Relaxed point defects in Ca2MoO5 (C2)

Each is one defect in a periodic cell, named by the atoms that it adds and removes. Nearby atoms may have rearranged, and its site needn't be the most stable one. Unless it was free, the lattice is the bulk crystal's, which may come from another functional.

One interstitial Co atom (Ca16CoMo8O40, charge +2, atomic moments summing to 2.9 μB), loosely relaxed in r2SCAN:
65
Lattice="-10.4136 0 0.0113 3.639 -8.6789 -5.3259 -3.639 -8.6789 5.3259" pbc="T T T"
O -5.036 -8.765 -4.619
Ca -4.447 -10.886 -3.936
Ca 0.624 -8.684 -3.922
Ca -4.552 -6.554 -3.927
O -2.169 -10.945 -3.602
O -2.236 -6.686 -3.608
O -7.427 -9.125 -3.532
Co -7.362 -10.825 -2.93
O 0.726 -4.428 -1.779
O -4.487 -11.01 -1.69
O 0.709 -8.56 -1.667
O -4.563 -6.564 -1.66
O 0.704 -13.365 -1.647
Ca -2.168 -10.812 -1.353
Ca -2.25 -6.48 -1.378
Ca -7.308 -4.281 -1.44
Ca -7.41 -8.447 -1.269
Ca -7.421 -13.169 -1.23
O -7.014 -10.802 -0.976
O -1.755 -13.029 -0.721
O -1.724 -8.623 -0.678
O -6.95 -15.283 -0.638
O -6.96 -6.367 -0.604
O -1.707 -4.35 -0.6
O -6.948 -2.179 -0.639
O 0.074 -2.253 -0.275
Mo 0.072 -4.022 -0.169
Mo -10.353 -17.171 -0.069
O 0.042 -11.012 -0.134
Mo -5.176 -14.994 0.035
O -5.198 -13.22 -0.002
Mo 0.008 -12.782 -0.032
Mo -5.196 -10.573 -0.05
O -5.232 -8.809 -0.038
Mo -10.408 -8.26 0.036
Mo -5.172 -1.904 0.01
O -5.175 -0.134 0.022
O -10.459 -6.483 0.143
Mo -5.171 -6.154 0.054
O -5.153 -4.384 0.056
O -10.455 -15.436 0.172
O -3.399 -2.179 0.627
O -3.41 -15.222 0.7
O -8.666 -13.038 0.726
O -3.498 -10.813 0.701
O -8.653 -8.593 0.699
O -3.416 -6.464 0.681
O -8.73 -4.336 0.695
Ca -2.982 -13.026 1.264
Ca -8.317 -10.801 1.321
Ca -2.971 -8.626 1.313
Ca -8.144 -6.451 1.441
Ca -2.967 -4.295 1.444
O -6.045 -11.027 1.52
O -11.117 -13.123 1.662
O -11.078 -8.81 1.681
O -5.841 -6.623 1.718
O -11.102 -3.871 1.855
O -8.207 -10.937 3.595
O -2.916 -8.639 3.584
O -8.141 -6.704 3.668
Ca -5.936 -10.874 3.862
Ca -10.979 -8.703 3.937
Ca -5.832 -6.549 3.983
O -5.357 -8.771 4.713

One interstitial Co atom (Ca16CoMo8O40, charge +4, atomic moments summing to 2.9 μB), loosely relaxed in r2SCAN:
65
Lattice="-10.4136 0 0.0113 3.639 -8.6789 -5.3259 -3.639 -8.6789 5.3259" pbc="T T T"
O -5.182 -8.796 -4.479
Ca 0.385 -8.479 -3.967
Ca -4.59 -10.913 -3.854
Ca -4.58 -6.573 -3.949
O -2.215 -6.683 -3.659
O -2.253 -11.14 -3.637
O -7.72 -9.372 -3.546
Co 1.643 -10.732 -2.798
O 0.845 -12.1 -1.856
O 0.83 -9.345 -1.838
O -4.505 -11.018 -1.653
O -4.57 -6.694 -1.69
O 0.719 -4.367 -1.702
Ca -7.31 -12.942 -1.415
Ca -2.197 -10.895 -1.429
Ca -7.256 -8.614 -1.369
Ca -2.228 -6.589 -1.381
Ca -7.367 -4.343 -1.313
O -1.452 -13.072 -0.837
O -1.637 -8.782 -0.798
O -7.019 -15.17 -0.679
O -7.001 -6.478 -0.655
O -6.942 -10.817 -0.649
O -7.008 -2.181 -0.624
O -1.734 -4.424 -0.537
O 0.02 -2.166 -0.351
O 0.095 -6.819 -0.254
Mo -0.028 -3.912 -0.141
Mo -0.064 -17.214 -0.011
Mo -5.259 -14.877 -0.024
O -5.266 -13.106 -0.009
Mo -5.165 -10.587 0.026
O -5.161 -8.813 0.01
Mo -10.391 -8.552 0.047
Mo -5.207 -6.296 0.011
O -5.203 -4.514 0.014
Mo -5.261 -1.967 0.04
O -5.263 -0.198 0.037
Mo -10.419 -12.579 0.174
O -10.522 -15.484 0.312
O -10.454 -10.835 0.356
O -8.699 -13.076 0.515
O -3.454 -15.06 0.628
O -8.607 -8.76 0.581
O -3.378 -10.846 0.653
O -3.434 -6.546 0.669
O -3.387 -2.109 0.841
O -9.008 -4.401 0.9
Ca -3.068 -12.967 1.365
Ca -8.068 -10.851 1.411
Ca -3.006 -8.675 1.353
Ca -8.197 -6.592 1.37
Ca -3.17 -4.372 1.377
O -5.804 -10.982 1.735
O -11.076 -8.579 1.713
O -5.887 -6.698 1.691
O -11.128 -13.016 1.75
O -11.378 -3.42 1.798
O -8.217 -6.657 3.641
O -8.165 -11.072 3.725
O -2.986 -8.565 3.664
Ca -5.935 -10.816 4.006
Ca -11.058 -8.661 4.029
Ca -5.898 -6.55 3.951
O -5.484 -8.695 4.748

One interstitial Co atom (Ca16CoMo8O40, charge +4, atomic moments summing to 2.9 μB), loosely relaxed in HSE06:
65
Lattice="-10.4136 0 0.0113 3.639 -8.6789 -5.3259 -3.639 -8.6789 5.3259" pbc="T T T"
O -5.195 -8.808 -4.478
Ca 0.406 -8.476 -3.96
Ca -4.573 -6.586 -3.944
Ca -4.59 -10.909 -3.84
O -2.213 -6.665 -3.67
O -2.255 -11.119 -3.644
O -7.73 -9.382 -3.55
Co 1.635 -10.736 -2.813
O 0.858 -12.076 -1.877
O 0.84 -9.346 -1.845
O -4.574 -6.686 -1.679
O 0.736 -4.374 -1.691
O -4.501 -11.005 -1.639
Ca -7.322 -12.935 -1.422
Ca -2.204 -10.894 -1.431
Ca -7.281 -8.616 -1.377
Ca -2.239 -6.607 -1.386
Ca -7.351 -4.346 -1.321
O -1.419 -13.073 -0.845
O -1.622 -8.795 -0.796
O -7.011 -15.174 -0.674
O -6.922 -10.821 -0.637
O -6.986 -6.481 -0.646
O -6.992 -2.184 -0.621
O -1.706 -4.438 -0.537
O 0.024 -2.185 -0.37
O 0.107 -6.845 -0.267
Mo -0.018 -3.909 -0.159
Mo -0.054 -17.21 -0.01
Mo -5.263 -14.866 -0.028
O -5.279 -13.119 -0.011
Mo -5.163 -10.574 0.023
O -5.16 -8.823 0.012
Mo -10.396 -8.55 0.048
Mo -5.203 -6.288 0.013
O -5.192 -4.53 0.013
Mo -5.263 -1.954 0.048
O -5.264 -0.207 0.043
Mo -10.437 -12.573 0.196
O -10.531 -15.508 0.325
O -10.46 -10.849 0.363
O -8.732 -13.083 0.504
O -3.47 -15.057 0.622
O -8.629 -8.769 0.588
O -3.391 -10.854 0.658
O -3.444 -6.554 0.666
O -3.403 -2.11 0.835
O -9.036 -4.399 0.902
Ca -3.091 -12.967 1.383
Ca -8.057 -10.849 1.411
Ca -3.003 -8.682 1.362
Ca -8.189 -6.593 1.375
Ca -3.15 -4.374 1.372
O -11.146 -13.008 1.748
O -5.8 -10.959 1.726
O -11.077 -8.561 1.699
O -5.882 -6.677 1.683
O -11.384 -3.408 1.799
O -8.168 -11.054 3.742
O -2.982 -8.547 3.678
O -8.224 -6.649 3.651
Ca -5.909 -6.549 3.948
Ca -5.938 -10.814 4.01
Ca -11.062 -8.664 4.02
O -5.457 -8.7 4.741

One interstitial Co atom (Ca16CoMo8O40, charge +3, atomic moments summing to 2 μB), loosely relaxed in HSE06:
65
Lattice="-10.4136 0 0.0113 3.639 -8.6789 -5.3259 -3.639 -8.6789 5.3259" pbc="T T T"
O -5.164 -8.796 -4.515
Ca 0.454 -8.534 -3.962
Ca -4.586 -10.894 -3.857
Ca -4.575 -6.592 -3.943
O -2.274 -11.072 -3.651
O -2.228 -6.659 -3.656
O -7.681 -9.324 -3.555
Co 1.714 -10.762 -2.736
O 0.85 -12.17 -1.82
O 0.829 -9.314 -1.79
O -4.566 -6.677 -1.669
O 0.695 -4.339 -1.685
O -4.506 -11.003 -1.644
Ca -7.338 -12.965 -1.395
Ca -2.205 -10.888 -1.434
Ca -7.293 -8.603 -1.367
Ca -2.234 -6.6 -1.373
Ca -7.397 -4.334 -1.323
O -1.469 -13.074 -0.802
O -1.652 -8.789 -0.769
O -6.998 -15.189 -0.673
O -6.931 -10.821 -0.666
O -6.98 -6.47 -0.651
O -1.72 -4.428 -0.556
O -7.005 -2.188 -0.628
O 0.111 -6.842 -0.294
O 0 -2.18 -0.329
Mo -0.039 -3.9 -0.115
Mo -0.075 -17.221 0.025
Mo -5.254 -14.886 -0.012
O -5.268 -13.138 -0.007
Mo -5.17 -10.577 0.018
O -5.162 -8.828 0.014
Mo -10.375 -8.552 0.002
Mo -5.203 -6.26 0.014
O -5.188 -4.508 0.013
Mo -5.255 -1.93 0.029
O -5.266 -0.185 0.031
Mo -10.409 -12.569 0.146
O -10.543 -15.511 0.334
O -10.446 -10.848 0.34
O -8.718 -13.092 0.548
O -3.468 -15.095 0.648
O -8.62 -8.744 0.614
O -3.408 -10.863 0.661
O -3.451 -6.537 0.682
O -3.457 -2.129 0.77
O -8.982 -4.395 0.853
Ca -3.039 -12.988 1.37
Ca -8.085 -10.836 1.394
Ca -2.976 -8.681 1.36
Ca -8.194 -6.584 1.376
Ca -3.127 -4.342 1.384
O -11.113 -12.994 1.729
O -5.827 -10.968 1.705
O -11.058 -8.589 1.671
O -5.887 -6.647 1.682
O -11.339 -3.503 1.798
O -8.201 -11.017 3.696
O -3.009 -8.583 3.691
O -8.209 -6.633 3.657
Ca -5.953 -10.818 3.985
Ca -11.093 -8.68 4.007
Ca -5.899 -6.562 3.957
O -5.464 -8.707 4.714

One interstitial Co atom (Ca16CoMo8O40, charge +2, atomic moments summing to 2.9 μB), loosely relaxed in HSE06:
65
Lattice="-10.4136 0 0.0113 3.639 -8.6789 -5.3259 -3.639 -8.6789 5.3259" pbc="T T T"
O -5.056 -8.782 -4.611
Ca -4.407 -10.895 -3.945
Ca 0.64 -8.675 -3.913
Ca -4.54 -6.562 -3.922
O -2.154 -10.93 -3.619
O -2.228 -6.661 -3.621
O -7.447 -9.1 -3.528
Co -7.355 -10.842 -2.935
O 0.721 -4.422 -1.767
O -4.5 -10.996 -1.694
O -4.568 -6.562 -1.651
O 0.692 -13.348 -1.642
O 0.695 -8.562 -1.649
Ca -2.17 -10.814 -1.364
Ca -2.26 -6.499 -1.38
Ca -7.316 -4.286 -1.446
Ca -7.428 -8.437 -1.27
Ca -7.442 -13.18 -1.232
O -7.013 -10.795 -0.971
O -1.744 -13.031 -0.715
O -1.714 -8.629 -0.665
O -6.936 -15.286 -0.635
O -6.949 -6.365 -0.606
O -1.684 -4.366 -0.6
O -6.917 -2.188 -0.638
O 0.073 -2.276 -0.265
Mo 0.074 -4.019 -0.172
O 0.046 -11.03 -0.138
Mo -5.195 -10.559 -0.06
Mo -10.361 -17.163 -0.046
Mo -5.177 -14.975 0.03
O -5.208 -13.226 -0.004
Mo 0.005 -12.774 -0.034
O -5.233 -8.823 -0.047
Mo -10.411 -8.261 0.043
Mo -5.172 -6.146 0.045
Mo -5.152 -1.894 0.006
O -5.16 -0.148 0.017
O -10.458 -6.506 0.144
O -5.144 -4.399 0.053
O -10.455 -15.449 0.187
O -3.402 -2.184 0.631
O -3.427 -15.219 0.694
O -8.685 -13.045 0.718
O -3.515 -10.811 0.684
O -8.672 -8.593 0.701
O -3.436 -6.473 0.677
O -8.749 -4.339 0.696
Ca -2.971 -13.027 1.265
Ca -8.306 -10.803 1.316
Ca -2.961 -8.63 1.332
Ca -8.14 -6.457 1.441
Ca -2.966 -4.312 1.439
O -6.035 -11.004 1.502
O -11.116 -13.092 1.654
O -11.076 -8.8 1.679
O -5.839 -6.594 1.702
O -11.113 -3.902 1.84
O -8.189 -10.928 3.608
O -2.925 -8.635 3.617
O -8.146 -6.677 3.676
Ca -5.933 -10.873 3.865
Ca -10.994 -8.708 3.941
Ca -5.841 -6.546 3.975
O -5.34 -8.769 4.711

One interstitial Co atom (Ca16CoMo8O40, charge +1, atomic moments summing to 2 μB), relaxed in HSE06:
65
Lattice="-10.4136 0 0.0113 3.639 -8.6789 -5.3259 -3.639 -8.6789 5.3259" pbc="T T T"
O -5.059 -8.745 -4.618
Ca -4.429 -10.885 -3.912
Ca 0.62 -8.654 -3.923
Ca -4.539 -6.522 -3.935
Co -7.391 -10.952 -3.731
O -2.17 -10.96 -3.613
O -7.473 -9.092 -3.601
O -2.233 -6.634 -3.631
O -4.498 -10.944 -1.654
O 0.695 -8.616 -1.66
O -4.545 -6.607 -1.674
O 0.717 -4.472 -1.744
O 0.685 -13.263 -1.624
Ca -2.255 -6.515 -1.377
Ca -7.39 -4.323 -1.388
Ca -7.428 -13.046 -1.268
Ca -2.196 -10.82 -1.336
Ca -7.425 -8.625 -1.329
O -1.732 -13.011 -0.676
O -6.948 -10.829 -0.682
O -1.706 -8.643 -0.664
O -6.952 -6.48 -0.651
O -6.942 -15.221 -0.648
O -1.718 -4.392 -0.61
O -6.925 -2.179 -0.637
O 0.036 -2.263 -0.331
Mo -10.369 -17.101 -0.052
O 0.047 -10.981 -0.077
Mo 0.034 -4.079 -0.111
Mo -5.19 -14.918 0.023
O -5.207 -13.172 0.019
Mo -10.4 -12.726 0.02
Mo -5.202 -10.541 0.002
O -5.208 -8.793 0.008
Mo -10.395 -8.307 0.043
Mo -5.2 -6.208 0.01
O -5.188 -4.459 0.004
Mo -5.171 -1.895 0.012
O -5.176 -0.146 0.022
O -10.421 -6.55 0.122
O -10.442 -15.389 0.199
O -3.444 -15.19 0.684
O -8.668 -13.018 0.731
O -3.458 -10.818 0.697
O -8.664 -8.643 0.7
O -3.457 -6.503 0.672
O -8.718 -4.343 0.694
O -3.422 -2.186 0.674
Ca -2.973 -12.99 1.327
Ca -2.958 -8.651 1.335
Ca -8.183 -10.825 1.372
Ca -8.15 -6.485 1.41
Ca -3.026 -4.353 1.444
O -11.096 -13.061 1.691
O -5.883 -10.946 1.675
O -11.073 -8.777 1.696
O -5.863 -6.577 1.699
O -11.139 -4.101 1.819
O -8.163 -10.94 3.649
O -2.917 -8.572 3.614
O -8.162 -6.624 3.665
Ca -5.878 -10.863 3.933
Ca -11.003 -8.676 3.957
Ca -5.863 -6.494 3.97
O -5.348 -8.693 4.684

One interstitial Co atom (Ca16CoMo8O40, atomic moments summing to 1 μB), loosely relaxed in HSE06:
65
Lattice="-10.4136 0 0.0113 3.639 -8.6789 -5.3259 -3.639 -8.6789 5.3259" pbc="T T T"
O -5.038 -8.739 -4.629
Ca 0.638 -8.646 -3.93
Ca -4.549 -6.537 -3.941
Co -7.388 -11.024 -3.741
O -2.191 -10.932 -3.626
O -7.472 -9.132 -3.599
O -2.234 -6.614 -3.636
O -4.508 -10.937 -1.658
O 0.698 -8.584 -1.66
O -4.533 -6.605 -1.681
O 0.697 -4.553 -1.734
O 0.667 -13.278 -1.619
Ca -2.209 -10.812 -1.357
Ca -2.243 -6.437 -1.371
Ca -2.174 -2.221 -1.359
Ca -7.437 -13.049 -1.27
Ca -7.426 -8.64 -1.334
Ca -7.427 -4.308 -1.341
O -6.94 -15.216 -0.653
O -1.741 -13.005 -0.668
O -6.956 -10.835 -0.671
O -1.702 -8.628 -0.668
O -6.941 -6.499 -0.667
O -6.902 -2.145 -0.669
O -1.864 -4.334 -0.632
O 0.04 -2.242 -0.308
Mo 0.039 -17.169 -0.06
O 0.052 -10.974 -0.095
Mo 0.021 -4.184 -0.083
Mo -5.185 -14.916 0.018
O -5.204 -13.167 0.009
Mo -10.406 -12.718 0.02
Mo -5.203 -10.547 0.001
O -5.212 -8.799 0.009
Mo -10.397 -8.296 0.046
Mo -5.2 -6.208 0.002
O -5.19 -4.462 -0.006
Mo -5.164 -1.857 0.009
O -5.172 -0.106 0.026
O -10.433 -6.535 0.143
O -10.454 -15.451 0.22
O -3.439 -15.18 0.686
O -8.672 -13.016 0.735
O -3.451 -10.818 0.689
O -8.668 -8.633 0.698
O -3.464 -6.515 0.674
O -8.572 -4.308 0.706
O -3.439 -2.151 0.709
Ca -2.965 -8.652 1.328
Ca -2.974 -12.987 1.355
Ca -8.171 -10.82 1.394
Ca -8.145 -6.42 1.401
Ca -3.006 -4.341 1.396
Ca -8.105 -2.234 1.37
O -11.094 -13.039 1.696
O -5.871 -10.955 1.674
O -11.078 -8.779 1.693
O -5.862 -6.568 1.696
O -11.122 -4.197 1.827
O -2.926 -8.592 3.603
O -8.135 -10.904 3.66
O -8.15 -6.614 3.665
Ca -11.024 -8.67 3.961
Ca -5.842 -6.502 3.972
O -5.366 -8.688 4.682

One interstitial Co atom (Ca16CoMo8O40, charge -1), loosely relaxed in HSE06:
65
Lattice="-10.4136 0 0.0113 3.639 -8.6789 -5.3259 -3.639 -8.6789 5.3259" pbc="T T T"
O -5.044 -8.707 -4.642
Ca 0.623 -8.7 -3.96
Ca -4.564 -6.508 -3.959
Ca -4.575 -10.903 -3.925
O -7.48 -9.143 -3.663
O -2.271 -10.938 -3.622
O -2.261 -6.602 -3.646
O 0.711 -4.401 -1.787
O 0.673 -8.619 -1.689
O -4.528 -6.595 -1.696
O 0.646 -13.311 -1.62
O -4.542 -10.915 -1.631
Ca -2.251 -10.831 -1.353
Ca -7.461 -8.73 -1.386
Ca -2.231 -6.48 -1.379
Ca -7.527 -4.341 -1.372
Ca -7.437 -12.963 -1.302
Ca -2.208 -2.2 -1.33
O -6.956 -15.192 -0.675
O -1.766 -13.009 -0.677
O -1.735 -8.663 -0.674
O -6.952 -6.553 -0.695
O -6.97 -2.174 -0.665
O -6.952 -10.826 -0.572
O -1.78 -4.398 -0.626
O 0.074 -2.18 -0.467
O 0.026 -10.977 -0.128
Mo 0 -17.122 -0.029
Mo -5.208 -14.904 0.004
O -5.205 -13.155 0.011
Mo -0.013 -12.724 -0.006
Mo -5.203 -10.524 0.047
O -5.205 -8.775 0.045
Mo -10.417 -8.363 0.037
Mo -5.222 -6.213 -0.016
O -5.243 -4.469 -0.029
Mo -0.017 -4.018 -0.015
Mo -5.245 -1.876 0.009
O -5.237 -0.121 0.017
O -10.449 -6.62 0.151
O -10.498 -15.396 0.267
O -3.474 -15.209 0.673
O -8.68 -13.002 0.718
O -3.448 -10.81 0.706
O -8.676 -8.691 0.679
O -3.48 -6.504 0.663
O -8.684 -4.383 0.688
O -3.519 -2.192 0.702
Ca -3.002 -12.986 1.389
Ca -8.171 -10.844 1.421
Ca -2.979 -8.641 1.357
Ca -8.175 -6.49 1.369
Ca -2.982 -4.319 1.42
Co -11.013 -2.361 1.409
O -11.092 -13.039 1.68
O -5.86 -10.936 1.738
O -11.095 -8.835 1.697
O -5.893 -6.554 1.685
O -11.175 -4.157 1.858
O -2.953 -8.478 3.608
O -8.173 -6.604 3.642
O -8.18 -10.916 3.664
Ca -11.086 -8.667 3.97
Ca -5.871 -6.493 3.96
O -5.403 -8.665 4.647
